Relaxed structures: amorphous Ge18Te44Se38

A learned potential made each cell by melting and quenching, and DFT then relaxed it at 0 K.

A cell of the glass, with its volume free (18 Ge, 38 Se and 44 Te atoms), relaxed in r2SCAN+rVV10:
100
Lattice="15.0573 0 0 0 15.0573 0 0 0 15.0573" pbc="T T T"
Ge 1.52 9.744 0.031
Ge 8.348 4.966 0.196
Se 11.4 3.11 0.355
Te 3.111 12.538 1.328
Se 10.271 12.644 1.322
Ge 11.895 0.987 1.384
Te 6.319 8.775 1.828
Te 9.573 15.017 1.88
Se 12.59 6.111 2.007
Se 5.179 3.199 2.155
Te 2.987 1.808 2.337
Ge 11.029 4.375 2.34
Te 2.489 6.316 2.259
Se 1.581 10.09 2.42
Se 8.729 4.931 2.557
Te 14.119 10.598 2.575
Te 6.091 11.307 2.837
Te 13.597 1.568 3.261
Te 1.174 4.368 3.636
Se 10.518 9.034 3.669
Ge 12.171 7.361 3.966
Se 8.433 11.712 4.031
Te 4.42 7.062 4.066
Se 5.9 14.475 4.129
Te 0.178 13.132 4.288
Te 5.345 4.298 4.439
Te 14.582 8.224 4.357
Te 11.664 3.042 4.496
Te 12.611 13.757 4.935
Se 7.539 7.224 5.11
Te 8.015 2.21 5.265
Te 3.924 10.201 5.394
Ge 7.622 13.46 5.439
Se 1.473 15.029 5.608
Te 14.963 5.651 5.793
Ge 9.702 8.09 5.751
Se 11.217 6.22 5.853
Se 9.273 0.042 6.014
Te 5.577 1.083 6.03
Te 11.463 11.546 6.189
Te 6.67 10.043 6.697
Te 3.291 13.706 6.888
Te 0.053 10.349 7.017
Te 6.879 5.836 7.139
Te 2.424 3.091 7.158
Te 2.22 5.829 7.535
Te 2.604 9.282 7.726
Te 6.651 12.624 7.744
Te 9.348 9.362 7.943
Se 10.64 3.027 8.04
Se 14.14 1.064 8.174
Te 13.428 8.124 8.328
Te 14.848 12.741 8.427
Ge 12.265 12.345 8.523
Te 5.572 7.872 8.632
Se 10.973 14.338 8.942
Ge 0.675 2.698 9.04
Ge 12.738 2.686 9.101
Te 5.136 3.217 9.364
Se 14.158 4.522 9.404
Te 3.513 14.958 9.381
Te 11.488 6.365 9.873
Ge 9.719 2.647 10.183
Te 4.286 5.682 10.181
Se 11.579 10.9 10.321
Se 8.098 0.972 10.4
Se 5.456 10.667 10.426
Ge 14.361 8.395 10.752
Se 1.279 7.038 10.972
Te 7.911 10.469 11.036
Se 8.684 4.532 11.1
Ge 6.895 2.92 11.243
Ge 11.638 14.664 11.176
Te 1.528 1.892 11.403
Se 11.817 2.081 11.403
Se 0.258 10.474 11.425
Te 2.713 13.243 11.425
Se 8.176 8.005 11.469
Se 13.842 13.929 11.648
Ge 13.267 11.597 11.81
Te 12.449 7.448 12.223
Te 5.078 12.381 12.456
Se 10.015 13.977 12.745
Te 0.163 3.513 13.155
Ge 1.531 7.16 13.334
Se 6.105 2.661 13.479
Ge 8.039 7.768 13.839
Se 12.514 11.088 13.999
Se 2.006 4.963 14.143
Se 3.331 8.546 14.102
Se 9.97 6.43 14.315
Ge 11.503 13.181 14.438
Se 8.233 2.682 14.479
Se 1.432 12.052 14.464
Se 14.808 8.23 14.561
Se 6.383 6.196 14.704
Te 2.809 1.184 14.776
Se 7.804 9.824 14.911
Se 13.169 14.837 14.868
Te 4.788 14.273 14.968

A cell of the glass, with its volume free (18 Ge, 38 Se and 44 Te atoms), relaxed in r2SCAN+rVV10:
100
Lattice="14.8352 0 0 0 14.8352 0 0 0 14.8352" pbc="T T T"
Se 3.764 11.707 0.002
Se 11.156 7.121 0.08
Se 11.221 3.265 0.3
Ge 2.421 9.805 0.34
Se 14.263 12.458 0.513
Te 3.716 3.113 0.839
Se 3.439 7.713 0.897
Ge 12.335 11.057 0.855
Se 14.789 6.859 1.002
Se 10.302 12.284 1.071
Te 2.584 0.466 1.171
Ge 10.597 5.257 1.457
Te 6.012 0.815 1.728
Se 8.313 4.667 1.82
Se 6.664 8.462 1.799
Ge 12.67 7.494 1.877
Te 14.482 1.608 2.083
Se 8.483 0.737 2.367
Se 1.236 10.148 2.366
Te 11.651 2.004 2.475
Ge 1.615 7.8 2.473
Te 8.827 9.43 2.823
Se 12.458 9.693 2.839
Ge 7.324 6.492 2.98
Te 5.09 11.361 3.263
Se 11.925 5.768 3.362
Te 0.866 4.175 3.551
Se 5.198 5.904 3.913
Te 14.154 14.396 4.046
Te 5.342 3.361 4.227
Se 1.747 13.592 4.203
Te 7.53 12.038 4.322
Se 8.732 7.536 4.612
Se 4.513 9.265 4.583
Ge 8.327 0.863 4.725
Te 1.711 6.748 4.813
Se 10.648 0.478 5.275
Se 1.417 2.641 5.529
Se 6.664 14.285 5.574
Te 8.136 3.344 5.7
Te 11.042 12.218 5.866
Te 0.632 9.835 6.07
Ge 3.659 3.154 6.308
Te 11.32 9.482 6.283
Te 10.963 2.821 6.52
Ge 3.259 10.033 6.477
Ge 1.865 13.333 6.584
Se 3.937 12.255 6.959
Te 13.552 5.897 7.353
Te 6.802 9.308 7.446
Se 0.079 11.997 7.393
Se 3.657 5.235 7.46
Te 10.737 5.836 7.687
Te 4.519 1.329 8.039
Te 7.426 6.653 8.012
Te 1.819 0.501 8.203
Te 14.12 3.367 8.229
Se 3.792 8.623 8.303
Te 9.84 12.428 8.387
Te 8.569 0.095 8.552
Te 7.362 3.092 8.741
Te 12.597 9.4 8.698
Te 1.241 7.925 8.76
Ge 10.703 1.506 8.917
Te 12.892 0.07 9.193
Te 3.097 3.991 9.66
Te 7.22 10.44 9.947
Se 5.867 6.41 10.019
Ge 10.873 6.56 10.263
Se 10.693 8.925 10.353
Ge 13.027 3.763 10.582
Se 10.722 2.996 10.759
Te 1.689 6.115 10.838
Te 3.48 12.088 10.787
Te 5.239 14.144 10.845
Se 13.043 6.065 11.145
Se 6.491 2.36 11.169
Ge 6.435 8.334 11.29
Se 14.408 12.383 11.341
Ge 12.367 13.642 11.432
Se 10.415 12.297 11.652
Te 9.143 5.509 11.91
Se 14.312 2.364 12.037
Te 3.692 1.358 12.096
Se 4.362 8.572 12.465
Ge 4.714 10.916 12.757
Te 8.322 7.874 13.038
Se 7.041 11.212 13.013
Se 1.264 9.562 13.079
Se 12.097 0.136 13.399
Ge 14.358 11.143 13.363
Te 1.731 14.803 13.402
Te 7.223 3.226 13.452
Te 2.376 4.437 13.59
Se 12.381 9.844 13.673
Se 8.371 14.819 13.657
Ge 10.298 13.451 13.777
Te 14.492 3.892 14.079
Te 5.463 5.205 14.064
Te 6.509 13.431 14.721

A cell of the glass, with its volume free (18 Ge, 38 Se and 44 Te atoms), relaxed in r2SCAN+rVV10:
100
Lattice="14.9664 0 0 0 14.9664 0 0 0 14.9664" pbc="T T T"
Se 3.052 1.729 0.291
Ge 8.862 5.292 0.416
Se 13.376 7.838 0.402
Se 8.693 7.639 0.715
Se 1.152 10.382 0.837
Se 0.052 4.18 0.91
Se 11.084 4.659 1.019
Se 3.78 12.947 1.068
Te 12.156 11.796 1.298
Te 5.253 5.485 1.494
Se 7.259 3.871 1.559
Te 9.11 1.182 1.689
Ge 1.419 2.446 1.882
Te 1.012 6.206 2.071
Te 4.047 9.086 2.547
Se 14.922 0.748 2.826
Te 10.434 10.473 3.02
Te 8.071 11.863 2.961
Te 14.147 12.253 3.174
Se 7.044 0.3 3.735
Te 2.963 3.433 3.78
Te 10.298 2.005 4.023
Te 9.047 5.568 3.995
Te 6.351 8.921 3.99
Se 2.611 14.204 4.164
Te 14.287 6.139 4.266
Te 13.673 2.371 4.386
Te 6.29 6.162 4.618
Ge 8.473 13.699 4.784
Te 10.991 14.419 4.8
Te 10.838 7.406 5.036
Te 0.567 8.486 5.025
Te 13.478 10.375 5.069
Te 4.455 12.89 5.383
Te 3.211 6.236 5.619
Te 1.088 2.896 5.863
Te 6.047 1.971 5.97
Te 3.195 10.534 6.008
Ge 1.607 0.223 6.104
Se 14.703 13.769 6.489
Se 11.986 3.802 6.957
Te 7.501 13.506 7.21
Se 7.821 3.25 7.311
Te 7.909 9.38 7.293
Se 11.2 11.827 7.27
Ge 10.144 8.087 7.442
Te 3.788 2.624 7.796
Te 4.564 5.776 7.944
Se 2.937 0.169 8.054
Ge 9.036 11.599 8.099
Te 12.26 9.438 8.237
Te 1.543 11.103 8.156
Ge 14.019 14.616 8.619
Se 11.713 0.232 8.726
Se 13.526 6.993 8.72
Se 14.945 1.855 8.834
Ge 12.633 2.414 8.771
Ge 11.84 5.438 8.761
Se 9.629 6.259 8.854
Te 5.03 8.922 9.268
Ge 7.358 2.5 9.548
Se 5.738 0.738 9.694
Te 2.436 5.84 9.827
Te 2.328 9.013 9.9
Se 5.644 11.276 10.082
Se 9.493 11.441 10.445
Se 14.744 13.196 10.412
Se 6.306 4.399 10.547
Se 12.127 3.891 10.564
Se 7.128 14.034 10.574
Se 9.27 1.983 10.88
Te 3.043 3.264 11.001
Ge 7.477 10.758 11.532
Te 12.605 13.153 11.802
Te 0.007 5.856 12.029
Se 7.339 8.404 11.966
Ge 8.041 0.472 12.241
Se 14.165 9.603 12.296
Te 3.632 14.066 12.334
Te 0.682 3.221 12.422
Se 10.995 7.036 12.384
Se 2.573 11.758 12.438
Se 12.545 0.617 12.45
Ge 6.535 3.872 12.889
Se 8.664 4.87 13.051
Ge 9.227 8.273 13.418
Ge 12.282 8.719 13.444
Se 6.336 1.565 13.507
Te 2.101 7.112 13.499
Te 9.458 13.774 13.659
Se 10.509 10.284 13.764
Se 4.685 4.961 13.862
Te 7.367 11.971 13.893
Ge 0.296 8.791 14.288
Te 10.919 2.452 14.747
Ge 3.134 11.119 14.674
Ge 2.521 14.479 14.652
Te 4.83 9.144 14.821
Se 0.275 13.746 14.785
Te 13.577 0.779 14.897

A cell of the glass, with its volume free (18 Ge, 38 Se and 44 Te atoms), relaxed in r2SCAN+rVV10:
100
Lattice="15.0345 0 0 0 15.0345 0 0 0 15.0345" pbc="T T T"
Se 13.662 0.982 0.192
Ge 1.809 6.085 0.22
Te 7.295 8.427 0.435
Te 9.861 5.318 0.631
Te 2.74 11.451 0.645
Te 11.061 12.412 0.658
Te 12.906 4.958 0.817
Te 9.04 14.329 1.228
Se 3.887 6.669 1.255
Te 13.104 9.806 1.346
Ge 3.507 1.207 1.404
Se 5.244 14.606 1.475
Te 12.723 2.492 2.017
Se 0.98 4.687 2.016
Te 7.068 11.619 2.023
Te 10.521 9.409 2.112
Se 4.732 3.042 2.33
Te 5.381 9.397 2.309
Ge 3.45 13.327 2.359
Te 9.174 3.41 2.643
Se 1.874 0.053 2.712
Ge 3.278 4.92 2.733
Te 11.207 6.92 3.284
Te 1.723 8.948 3.568
Te 7.416 5.257 3.769
Se 0.141 12.553 3.826
Se 4.027 12.32 4.418
Te 13.284 10.929 4.489
Ge 7.828 11.941 4.49
Se 10.159 12.639 4.535
Se 3.845 5.838 4.847
Ge 1.928 11.274 4.77
Te 5.423 2.02 5.245
Te 0.011 5.131 5.218
Te 14.651 8.505 5.216
Te 1.43 2.768 5.384
Se 7.022 14.045 5.354
Te 9.981 8.105 5.514
Ge 3.726 3.8 6.073
Se 11.423 4.348 6.15
Se 7.689 4.74 6.237
Ge 9.232 14.114 6.193
Te 6.664 8.267 6.336
Se 10.017 1.307 6.386
Se 7.178 10.773 6.466
Ge 9.734 5.888 6.819
Te 3.984 8.578 6.915
Se 1.733 11.151 7.126
Se 5.589 0.986 7.614
Te 12.437 10.596 7.64
Se 14.767 5.527 7.734
Te 2.35 14.988 7.747
Se 13.612 1.91 7.899
Te 0.28 13.118 7.885
Ge 12.825 4.171 8.063
Ge 11.505 0.881 8.221
Se 4.088 4.522 8.316
Se 9.491 13.112 8.34
Se 11.813 13.509 8.304
Te 12.501 8.05 9.045
Se 9.935 6.486 9.072
Se 3.805 13.378 9.081
Ge 5.498 2.769 9.156
Te 0.326 8.812 9.479
Te 4.033 9.758 9.493
Se 7.716 3.437 9.639
Se 6.445 10.112 9.855
Te 11.19 10.19 10.253
Se 7.045 14.132 10.347
Se 10.603 1.442 10.364
Te 11.963 4.844 10.48
Te 7.238 7.735 10.793
Ge 4.761 14.62 10.88
Te 14.126 14.312 11.002
Se 4.395 1.93 11.122
Se 1.301 0.498 11.259
Te 1.039 6.532 11.322
Se 13.851 3.386 11.617
Te 4.838 6.825 11.637
Te 0.49 10.613 11.591
Ge 12.635 1.347 11.686
Se 10.314 12.844 11.814
Te 7.52 4.753 11.985
Ge 8.07 13.599 12.393
Ge 1.655 8.58 12.792
Se 4.29 13.551 12.937
Te 10.122 4.13 13.157
Te 10.235 8.77 13.213
Se 2.161 4.97 13.255
Ge 2.202 14.653 13.311
Te 4.183 8.842 13.442
Ge 9.823 11.336 13.623
Se 7.44 11.6 13.56
Se 11.755 0.749 13.853
Te 12.862 8.254 13.948
Te 8.183 0.607 13.985
Se 2.548 1.753 14.361
Te 0.672 12.866 14.473
Te 6.916 5.765 14.927
Se 0.686 8.179 14.994

A cell of the glass, with its volume free (18 Ge, 38 Se and 44 Te atoms), relaxed in r2SCAN+rVV10:
100
Lattice="14.927 0 0 0 14.927 0 0 0 14.927" pbc="T T T"
Se 4.641 8.171 0.515
Te 11.631 11.497 0.498
Te 10.653 0.572 0.883
Te 14.619 1.453 1.309
Ge 7.936 5.72 1.349
Ge 8.636 2.23 1.355
Te 5.915 13.293 1.516
Ge 0.802 7.434 1.749
Se 9.768 4.324 1.784
Ge 2.405 13.502 1.878
Se 12.197 2.273 2.001
Se 5.81 4.85 2.024
Se 2.222 5.582 2.128
Se 2.864 0.915 2.224
Se 10.986 9.752 2.186
Se 13.527 7.007 2.484
Ge 5.583 7.207 2.478
Te 14.856 12.95 2.504
Se 1.939 9.335 2.558
Se 7.916 7.662 2.749
Se 4.077 12.214 2.973
Te 6.954 1.521 3.261
Ge 12.987 9.158 3.379
Ge 0.139 10.541 3.481
Te 8.166 12.044 3.489
Se 14.42 3.686 3.672
Ge 1.482 4.859 4.258
Se 4.417 7.785 4.455
Ge 2.835 1.194 4.644
Te 8.452 14.581 4.654
Te 11.896 1.074 4.935
Se 3.314 3.506 4.892
Se 6.577 4.679 5.369
Ge 14.209 2.135 5.453
Te 12.186 11.707 5.542
Se 4.741 0.298 5.596
Se 0.864 0.34 5.652
Se 12.279 9.105 5.665
Se 11.84 5.72 5.798
Te 0.993 6.84 5.84
Te 0.706 11.49 5.856
Ge 6.062 6.928 5.982
Te 9.45 11.722 5.977
Se 7.869 8.46 6.241
Te 5.669 11.589 6.32
Se 8.909 2.503 6.845
Ge 13.933 5.551 6.992
Te 11.73 14.68 7.391
Se 14.549 3.274 7.507
Te 6.523 3.624 7.714
Te 10.175 5.406 7.691
Te 3.817 12.917 7.816
Te 0.111 9.65 7.873
Te 3.82 4.703 8.09
Se 5.009 7.034 8.115
Te 6.944 9.738 8.259
Te 5.292 0.655 8.715
Se 8.289 14.318 8.75
Se 2.893 1.677 8.94
Te 2.649 9.26 8.86
Te 14.44 13.703 8.851
Ge 9.271 1.593 8.968
Se 10.618 7.608 9.014
Se 13.622 6.662 9.089
Se 11.603 1.564 9.227
Te 11.191 10.609 9.328
Te 1.044 6.255 10.089
Te 3.461 11.559 10.272
Te 12.218 12.963 10.429
Te 8.307 7.964 10.455
Se 8.232 2.934 10.665
Te 0.187 3.647 10.882
Ge 2.716 2.931 11.017
Te 4.146 5.108 10.987
Ge 7.744 13.761 11.012
Se 7.374 11.454 11.07
Te 1.249 13.828 11.075
Te 11.451 4.935 11.392
Te 5.436 14.873 11.501
Ge 9.583 10.219 11.604
Se 5.765 8.436 11.84
Te 14.024 0.651 11.958
Te 14.451 11.397 12.427
Se 9.464 14.441 12.517
Ge 9.071 1.881 12.645
Te 12.826 6.634 12.978
Se 3.047 2.102 13.255
Te 11.378 2.876 13.292
Se 12.636 9.962 13.602
Te 2.027 10.8 13.718
Te 3.276 4.519 13.939
Te 0.217 5.128 13.863
Se 8.01 6.321 13.99
Ge 6.581 8.237 14.001
Te 6.203 11.879 14.092
Te 2.848 13.366 14.193
Se 7.339 2.289 14.25
Se 0.904 7.563 14.297
Te 13.995 14.386 14.474
Se 7.951 10.102 14.681

A cell of the glass, with its volume free (18 Ge, 38 Se and 44 Te atoms), relaxed in r2SCAN+rVV10:
100
Lattice="14.8198 0 0 0 14.8198 0 0 0 14.8198" pbc="T T T"
Te 11.064 10.575 0.025
Se 6.915 0.826 0.329
Te 12.788 5.177 0.618
Ge 1.21 14.251 0.578
Ge 4.944 14.328 0.716
Te 3.025 1.299 0.794
Ge 4.088 7.246 0.825
Se 1.864 8.137 0.811
Te 0.517 4.097 0.891
Ge 7.485 8.89 0.974
Se 5.173 9.324 1.237
Se 1.929 12.023 1.253
Te 10.245 14.319 1.36
Se 13.987 0.133 1.469
Se 8.701 6.922 1.606
Te 10.354 2.289 2.416
Se 4.428 5.718 2.544
Se 8.532 10.389 2.525
Se 12.141 8.715 2.729
Te 5.066 12.704 2.787
Se 6.841 2.62 3.108
Ge 9.79 8.444 3.094
Te 11.937 13.304 3.229
Te 11.637 4.84 3.41
Te 0.601 11.551 3.447
Te 14.577 2.774 3.56
Te 7.447 13.568 3.804
Te 0.738 0.179 4.03
Te 4.744 1.755 4.307
Te 3.356 7.529 4.332
Te 1.746 4.29 4.637
Te 7.554 4.733 4.612
Se 5.528 8.833 4.695
Te 11.18 1.004 4.997
Ge 12.173 8.576 5.119
Te 10.4 12.093 5.294
Se 13.772 6.842 5.4
Se 9.859 7.895 5.406
Se 2.224 11.885 5.371
Ge 6.284 0.118 5.686
Te 10.678 3.676 5.93
Se 2.457 0.676 6.023
Te 5.385 4.798 6.131
Ge 2.434 9.552 6.165
Te 12.759 10.887 6.253
Te 8.029 1.551 6.998
Te 1.852 2.961 7.121
Ge 5.795 8.926 7.068
Se 7.679 10.378 7.075
Se 5.055 13.552 7.23
Se 12.888 3.847 7.401
Ge 14.649 7.327 7.551
Se 0.433 9.607 7.614
Se 1.827 6.049 7.729
Te 14.501 13.713 7.697
Se 3.909 9.915 8.094
Te 5.988 2.88 8.221
Ge 6.804 12.268 8.211
Se 6.34 6.886 8.257
Se 9.78 5.807 8.695
Te 12.555 0.505 8.841
Se 8.928 13.235 8.792
Ge 12.009 5.109 9.245
Se 13.302 7.144 9.506
Te 2.25 0.935 9.804
Te 0.912 12.482 9.908
Te 4.18 4.643 10.319
Te 13.449 10.95 10.317
Te 1.531 5.611 10.359
Se 6.109 11.662 10.422
Te 14.68 2.314 10.518
Te 6.864 7.953 10.595
Se 9.978 10.311 10.672
Ge 8.423 12.099 10.831
Te 7.129 0.976 10.875
Ge 8.96 6.46 10.878
Te 9.838 1.778 11.099
Te 11.467 14.181 11.053
Se 12.192 3.932 11.265
Te 2.277 8.516 11.324
Se 8.128 4.275 11.498
Te 3.669 2.4 11.816
Se 10.683 7.142 12.38
Te 2.037 11.028 12.681
Ge 9.867 9.362 12.835
Ge 14.272 10.562 12.772
Te 13.982 1.245 13.006
Se 8.846 13.027 12.989
Se 0.76 14.04 13.013
Ge 6.914 14.466 13.058
Se 1.047 5.166 13.16
Se 4.903 13.227 13.382
Se 4.718 6.406 13.51
Ge 1.161 7.507 13.461
Se 7.558 9.342 13.452
Se 13.757 8.399 13.598
Te 7.963 4.193 14.027
Se 12.931 12.098 14.031
Te 5.198 4.033 14.275
Te 11.218 3.124 14.545
